Relaxed structures: Zn0.25Cd0.75Se/Hg0.125Mg0.875Se on Zn0.25Cd0.75Se(001)

Each layer is strained to the substrate's lattice, and an alloy is one quasirandom cell.

Bulk Hg0.125Mg0.875Se, strained in its (001) plane (2 Hg, 14 Mg and 16 Se atoms), relaxed in r2SCAN+rVV10:
32
Lattice="8.4825 0 0 0 8.4825 0 0 0 11.8126" pbc="T T T"
Mg 4.234 0 0.702
Mg 4.22 4.245 0.714
Hg 0.023 8.466 0.708
Mg 0.003 4.236 0.756
Se 2.121 4.234 2.212
Se 6.346 4.328 2.164
Se 6.303 8.424 2.215
Se 2.198 8.47 2.265
Mg 2.12 2.122 3.683
Hg 6.349 2.148 3.712
Mg 2.122 6.338 3.698
Mg 6.362 6.361 3.739
Se 0.069 2.122 5.228
Se 4.158 2.126 5.242
Se 0.008 6.361 5.178
Se 4.234 6.363 5.183
Mg 0.001 4.253 6.664
Mg 4.239 4.258 6.659
Mg 0 8.472 6.662
Mg 4.238 8.473 6.663
Se 6.361 0 8.123
Se 2.126 4.247 8.12
Se 6.356 4.24 8.113
Se 2.119 8.481 8.131
Mg 2.142 2.125 9.58
Mg 6.36 2.122 9.586
Mg 2.135 6.361 9.581
Mg 6.345 6.359 9.581
Se 0.01 2.191 11.016
Se 0.003 6.271 10.999
Se 4.248 2.124 11.065
Se 4.237 6.362 11.058

A superlattice of the two layers (17 Cd, 4 Hg, 20 Mg, 48 Se and 7 Zn atoms), relaxed in r2SCAN:
96
Lattice="8.4825 0 0 0 8.4825 0 0 0 35.6962" pbc="T T T"
Cd 0.066 4.262 0.739
Cd 4.163 4.265 0.772
Zn 0.065 8.47 0.774
Cd 4.176 8.461 0.766
Se 6.471 8.467 2.1
Se 6.363 4.265 2.202
Se 2.012 8.47 2.324
Se 2.105 4.26 2.427
Zn 2.093 2.104 3.684
Cd 6.371 2.096 3.679
Zn 2.093 6.385 3.729
Cd 6.373 6.397 3.741
Se 0.105 2.122 5.12
Se 4.122 2.111 5.087
Se 4.111 6.37 5.15
Se 0.117 6.363 5.185
Cd 0.061 0.028 6.719
Cd 4.174 0.026 6.711
Cd 0.054 4.215 6.729
Cd 4.168 4.213 6.717
Se 6.36 0.004 8.197
Se 6.359 4.24 8.23
Se 2.118 0.113 8.363
Se 2.104 4.117 8.396
Zn 2.099 2.093 9.816
Cd 6.395 2.104 9.807
Cd 2.099 6.372 9.794
Cd 6.403 6.382 9.797
Se 4.127 2.109 11.199
Se 0.126 2.004 11.308
Se 4.243 6.365 11.31
Se 0.021 6.476 11.418
Zn 0.075 0.028 12.822
Cd 4.173 0.03 12.835
Cd 0.072 4.208 12.799
Cd 4.158 4.202 12.802
Se 6.479 0.034 14.158
Se 6.353 4.219 14.244
Se 2.012 0.012 14.394
Se 2.119 4.229 14.479
Zn 2.112 6.38 15.749
Cd 6.363 6.393 15.728
Zn 2.108 2.101 15.782
Cd 6.364 2.098 15.792
Se 4.121 2.105 17.223
Se 0.112 2.181 17.221
Se 0.108 6.283 17.171
Se 4.128 6.386 17.181
Mg 4.181 4.257 18.647
Mg 0.05 4.247 18.727
Hg 0.053 8.456 18.706
Mg 4.182 8.476 18.671
Se 6.34 4.326 20.065
Se 6.284 8.417 20.146
Se 2.136 4.25 20.215
Se 2.208 8.474 20.295
Mg 2.121 2.139 21.672
Hg 6.342 2.149 21.651
Mg 2.129 6.343 21.704
Mg 6.356 6.348 21.666
Se 8.471 6.359 23.136
Se 0.053 2.126 23.191
Se 4.168 2.128 23.213
Se 4.256 6.357 23.151
Mg 4.244 4.259 24.623
Mg 8.48 4.257 24.623
Mg 4.243 8.467 24.622
Mg 8.479 8.469 24.62
Se 2.127 4.247 26.069
Se 6.357 4.24 26.069
Se 2.121 8.478 26.083
Se 6.359 8.48 26.083
Mg 2.142 2.128 27.53
Mg 6.346 2.125 27.534
Mg 2.142 6.356 27.531
Mg 6.343 6.353 27.533
Se 0.002 2.198 28.947
Se 0.004 6.266 28.93
Se 4.245 2.138 29.021
Se 4.24 6.347 29.013
Mg 4.243 -0.001 30.446
Hg 0.016 8.466 30.447
Mg 0.005 4.238 30.5
Mg 4.235 4.246 30.514
Se 2.102 4.242 31.974
Se 6.378 4.327 31.954
Se 6.305 8.41 31.962
Se 2.2 8.477 31.983
Mg 2.092 2.111 33.413
Mg 2.103 6.367 33.436
Hg 6.391 2.123 33.485
Mg 6.398 6.375 33.519
Se 4.141 2.129 34.927
Se 4.218 6.358 34.86
Se 0.098 2.002 35.024
Se 0.044 6.486 34.966
